Relaxed structures: P42/mnm TiO2(100) on R-3c AlF3(01-12)

5 cells of TiO2(100) on 3 of AlF3(01-12), with [010] along [2-1-10]; the film is strained by +4.5% and +1.4% in the plane and −3.5% along its normal. The learned potential PET-MAD placed the film on the substrate, for up to three pairs of terminations. DFT then relaxed up to 6 Å on each side of the interface, with the rest of the substrate held and the rest of the film rigid, and the same atoms of each slab alone.

The interface (36 Al, 108 F, 80 O and 40 Ti atoms), relaxed in r2SCAN+rVV10:
264
Lattice="4.7951 0 0 0 14.9908 0 0 0 51.84" pbc="T T F"
F 4.311 1.122 6.571
F 4.311 6.119 6.571
F 4.311 11.115 6.571
F 1.106 4.502 7.897
F 1.106 9.499 7.897
F 1.106 14.496 7.897
F 1.519 2.048 7.952
F 1.519 7.045 7.952
F 1.519 12.041 7.952
Al 0.034 0.986 8.152
Al 0.034 5.983 8.152
Al 0.034 10.98 8.152
Al 2.393 3.463 8.501
Al 2.393 8.46 8.501
Al 2.393 13.457 8.501
F 3.426 4.879 8.614
F 3.426 9.876 8.614
F 3.426 14.873 8.614
F 3.85 2.482 8.663
F 3.85 7.479 8.663
F 3.85 12.476 8.663
F 0.468 0.884 10.006
F 0.468 5.881 10.006
F 0.468 10.877 10.006
F 1.852 3.39 10.145
F 1.852 8.387 10.145
F 1.852 13.384 10.145
F 3.352 1.811 11.447
F 3.835 4.304 11.444
F 3.352 6.808 11.447
F 3.835 9.301 11.444
F 3.352 11.805 11.447
F 3.835 14.298 11.444
Al 0.007 0.793 11.766
Al 2.402 3.288 11.845
Al 0.007 5.79 11.766
Al 2.402 8.285 11.845
Al 0.007 10.787 11.766
Al 2.402 13.282 11.845
F 0.957 2.273 12.163
F 1.441 4.771 12.163
F 0.957 7.269 12.163
F 1.441 9.768 12.163
F 0.957 12.266 12.163
F 1.441 14.765 12.163
F 4.311 0.692 13.542
F 2.882 3.191 13.542
F 4.311 5.689 13.542
F 2.882 8.187 13.542
F 4.311 10.686 13.542
F 2.882 13.184 13.542
F 1.441 1.61 14.921
F 0.957 4.108 14.921
F 1.441 6.607 14.921
F 0.957 9.105 14.921
F 1.441 11.604 14.921
F 0.957 14.102 14.921
Al 0 0.593 15.271
Al 2.398 3.092 15.271
Al 0 5.59 15.271
Al 2.398 8.088 15.271
Al 0 10.587 15.271
Al 2.398 13.085 15.271
F 3.839 2.075 15.62
F 3.354 4.573 15.62
F 3.839 7.072 15.62
F 3.354 9.57 15.62
F 3.839 12.069 15.62
F 3.354 14.567 15.62
F 0.484 0.494 16.999
F 1.913 2.993 16.999
F 0.484 5.491 16.999
F 1.913 7.99 16.999
F 0.484 10.488 16.999
F 1.913 12.987 16.999
F 3.354 1.412 18.379
F 3.839 3.911 18.379
F 3.354 6.409 18.379
F 3.839 8.908 18.379
F 3.354 11.406 18.379
F 3.839 13.905 18.379
Al 0 0.395 18.728
Al 2.398 2.894 18.728
Al 0 5.392 18.728
Al 2.398 7.891 18.728
Al 0 10.389 18.728
Al 2.398 12.888 18.728
F 0.957 1.877 19.077
F 1.441 4.376 19.077
F 0.957 6.874 19.077
F 1.441 9.373 19.077
F 0.957 11.871 19.077
F 1.441 14.369 19.077
F 4.311 0.297 20.456
F 2.882 2.795 20.456
F 4.311 5.293 20.456
F 2.882 7.792 20.456
F 4.311 10.29 20.456
F 2.882 12.789 20.456
F 0.942 3.713 21.837
F 1.45 6.196 21.843
F 1.447 1.192 21.855
F 0.942 8.698 21.858
F 1.434 11.222 21.883
F 0.94 13.703 21.86
Al 4.789 0.2 22.22
Al 2.394 2.697 22.162
Al 4.787 5.199 22.199
Al 2.394 7.687 22.182
Al 4.778 10.191 22.189
Al 2.395 12.708 22.194
F 3.847 1.694 22.544
F 3.334 4.187 22.507
F 3.846 6.694 22.526
F 3.32 9.187 22.52
F 3.825 11.683 22.528
F 3.333 14.199 22.526
F 1.924 2.611 23.867
F 0.397 5.141 23.947
F 1.976 7.545 23.928
F 0.418 10.094 23.909
F 0.405 0.042 23.993
F 1.991 12.704 23.962
F 3.905 3.48 25.243
F 3.326 1.024 25.32
F 3.823 8.533 25.347
F 3.282 11.013 25.302
Al 2.427 2.539 25.571
F 3.41 6.053 25.63
Al 0.038 4.944 25.74
Al 2.368 7.544 25.673
Al 4.741 10.03 25.669
Al 2.329 12.502 25.71
F 3.783 13.576 25.677
Al 4.792 0.102 25.793
F 0.955 1.598 25.869
F 1.569 4.051 25.881
F 1.399 9.044 25.858
F 0.834 11.553 25.865
F 1.011 6.447 25.96
F 1.431 14.038 26.123
F 2.728 2.457 27.354
F 2.638 7.86 27.429
F 2.611 11.969 27.421
O 4.507 4.431 27.533
O 4.457 0.536 27.636
O 4.448 9.94 27.601
O 0.108 6.993 28.126
O 0.091 12.872 28.086
Ti 4.026 8.395 28.735
Ti 4.02 11.433 28.728
Ti 3.956 2.339 28.86
Ti 4.187 5.492 28.912
Ti 4.194 14.305 28.943
O 3.125 0.985 29.737
O 3.128 3.826 29.678
O 3.006 6.913 29.718
O 3.028 9.936 29.699
O 3.012 12.928 29.724
O 0.724 2.418 29.937
O 0.771 5.349 30.12
O 0.67 8.463 30.119
O 0.676 11.382 30.108
O 0.773 14.468 30.133
Ti 1.61 9.883 30.912
Ti 1.661 3.892 30.993
Ti 1.701 6.941 31.043
Ti 1.665 12.815 31.026
Ti 1.655 0.89 31.092
O 2.467 2.415 31.941
O 2.505 5.38 31.918
O 2.476 8.399 31.939
O 2.476 11.43 31.946
O 2.503 14.438 31.942
O 0.103 0.941 32.297
O 0.099 3.885 32.296
O 0.081 6.894 32.309
O 0.073 9.917 32.341
O 0.083 12.937 32.309
Ti 4.036 2.413 33.233
Ti 4.036 5.411 33.233
Ti 4.036 8.409 33.233
Ti 4.036 11.407 33.233
Ti 4.036 14.406 33.233
O 3.15 0.918 34.142
O 3.15 3.916 34.142
O 3.15 6.914 34.142
O 3.15 9.912 34.142
O 3.15 12.91 34.142
O 0.754 2.421 34.536
O 0.754 5.419 34.536
O 0.754 8.417 34.536
O 0.754 11.415 34.536
O 0.754 14.413 34.536
Ti 1.639 0.915 35.445
Ti 1.639 3.914 35.445
Ti 1.639 6.912 35.445
Ti 1.639 9.91 35.445
Ti 1.639 12.908 35.445
O 2.523 2.412 36.357
O 2.523 5.41 36.357
O 2.523 8.408 36.357
O 2.523 11.406 36.357
O 2.523 14.404 36.357
O 0.123 0.91 36.747
O 0.123 3.908 36.747
O 0.123 6.906 36.747
O 0.123 9.905 36.747
O 0.123 12.903 36.747
Ti 4.036 2.413 37.659
Ti 4.036 5.411 37.659
Ti 4.036 8.409 37.659
Ti 4.036 11.407 37.659
Ti 4.036 14.406 37.659
O 3.15 0.918 38.569
O 3.15 3.916 38.569
O 3.15 6.914 38.569
O 3.15 9.912 38.569
O 3.15 12.91 38.569
O 0.754 2.421 38.963
O 0.754 5.419 38.963
O 0.754 8.417 38.963
O 0.754 11.415 38.963
O 0.754 14.413 38.963
Ti 1.639 0.915 39.872
Ti 1.639 3.914 39.872
Ti 1.639 6.912 39.872
Ti 1.639 9.91 39.872
Ti 1.639 12.908 39.872
O 2.454 2.419 40.796
O 2.454 5.418 40.796
O 2.454 8.416 40.796
O 2.454 11.414 40.796
O 2.454 14.412 40.796
O 0.065 0.92 41.188
O 0.065 3.918 41.188
O 0.065 6.916 41.188
O 0.065 9.914 41.188
O 0.065 12.912 41.188
Ti 4.083 2.419 42.101
Ti 4.083 5.417 42.101
Ti 4.083 8.415 42.101
Ti 4.083 11.414 42.101
Ti 4.083 14.412 42.101
O 3.061 0.918 43.016
O 3.061 3.916 43.016
O 3.061 6.915 43.016
O 3.061 9.913 43.016
O 3.061 12.911 43.016
O 0.537 2.422 43.456
O 0.537 5.42 43.456
O 0.537 8.418 43.456
O 0.537 11.416 43.456
O 0.537 14.415 43.456
Ti 1.743 0.913 44.274
Ti 1.743 3.912 44.274
Ti 1.743 6.91 44.274
Ti 1.743 9.908 44.274
Ti 1.743 12.906 44.274
O 2.184 2.417 45.252
O 2.184 5.415 45.252
O 2.184 8.413 45.252
O 2.184 11.412 45.252
O 2.184 14.41 45.252

The strained slab of P42/mnm TiO2(100) alone (80 O and 40 Ti atoms), relaxed in r2SCAN+rVV10:
120
Lattice="4.7951 0 0 0 14.9908 0 0 0 30.72" pbc="T T F"
O 4.577 0.925 6.659
O 4.577 3.923 6.659
O 4.577 6.922 6.659
O 4.577 9.92 6.659
O 4.577 12.918 6.659
Ti 4.145 2.424 7.639
Ti 4.145 5.422 7.639
Ti 4.145 8.42 7.639
Ti 4.145 11.419 7.639
Ti 4.145 14.417 7.639
O 2.958 0.925 8.473
O 2.958 3.923 8.473
O 2.958 6.922 8.473
O 2.958 9.92 8.473
O 2.958 12.918 8.473
O 0.676 2.424 8.898
O 0.676 5.423 8.898
O 0.676 8.421 8.898
O 0.676 11.419 8.898
O 0.676 14.417 8.898
Ti 1.688 0.929 9.813
Ti 1.688 3.927 9.813
Ti 1.688 6.926 9.813
Ti 1.687 9.924 9.813
Ti 1.688 12.922 9.813
O 2.467 2.425 10.733
O 2.467 5.423 10.733
O 2.467 8.421 10.733
O 2.466 11.42 10.733
O 2.466 14.418 10.733
O 0.066 0.926 11.117
O 0.066 3.924 11.117
O 0.066 6.922 11.117
O 0.066 9.92 11.117
O 0.066 12.919 11.117
Ti 4.041 2.421 12.041
Ti 4.041 5.419 12.041
Ti 4.041 8.417 12.041
Ti 4.041 11.415 12.041
Ti 4.041 14.413 12.041
O 3.155 0.925 12.951
O 3.155 3.923 12.951
O 3.155 6.921 12.951
O 3.155 9.92 12.951
O 3.155 12.918 12.951
O 0.759 2.428 13.345
O 0.759 5.426 13.345
O 0.759 8.425 13.345
O 0.759 11.423 13.345
O 0.759 14.421 13.345
Ti 1.643 0.923 14.254
Ti 1.643 3.921 14.254
Ti 1.643 6.919 14.254
Ti 1.643 9.917 14.254
Ti 1.643 12.915 14.254
O 2.528 2.419 15.166
O 2.528 5.418 15.166
O 2.528 8.416 15.166
O 2.528 11.414 15.166
O 2.528 14.412 15.166
O 0.128 0.918 15.556
O 0.128 3.916 15.556
O 0.128 6.914 15.556
O 0.128 9.912 15.556
O 0.128 12.91 15.556
Ti 4.041 2.421 16.468
Ti 4.041 5.419 16.468
Ti 4.041 8.417 16.468
Ti 4.041 11.415 16.468
Ti 4.041 14.413 16.468
O 3.155 0.925 17.378
O 3.155 3.923 17.378
O 3.155 6.921 17.378
O 3.155 9.92 17.378
O 3.155 12.918 17.378
O 0.759 2.428 17.772
O 0.759 5.426 17.772
O 0.759 8.425 17.772
O 0.759 11.423 17.772
O 0.759 14.421 17.772
Ti 1.643 0.923 18.681
Ti 1.643 3.921 18.681
Ti 1.643 6.919 18.681
Ti 1.643 9.917 18.681
Ti 1.643 12.915 18.681
O 2.459 2.427 19.605
O 2.459 5.425 19.605
O 2.459 8.423 19.605
O 2.459 11.421 19.605
O 2.459 14.419 19.605
O 0.069 0.927 19.997
O 0.069 3.926 19.997
O 0.069 6.924 19.997
O 0.069 9.922 19.997
O 0.069 12.92 19.997
Ti 4.088 2.427 20.91
Ti 4.088 5.425 20.91
Ti 4.088 8.423 20.91
Ti 4.088 11.421 20.91
Ti 4.088 14.419 20.91
O 3.065 0.926 21.825
O 3.065 3.924 21.825
O 3.065 6.922 21.825
O 3.065 9.92 21.825
O 3.065 12.918 21.825
O 0.542 2.429 22.265
O 0.542 5.428 22.265
O 0.542 8.426 22.265
O 0.542 11.424 22.265
O 0.542 14.422 22.265
Ti 1.748 0.921 23.083
Ti 1.748 3.919 23.083
Ti 1.748 6.917 23.083
Ti 1.748 9.915 23.083
Ti 1.748 12.914 23.083
O 2.189 2.425 24.061
O 2.189 5.423 24.061
O 2.189 8.421 24.061
O 2.189 11.419 24.061
O 2.189 14.417 24.061
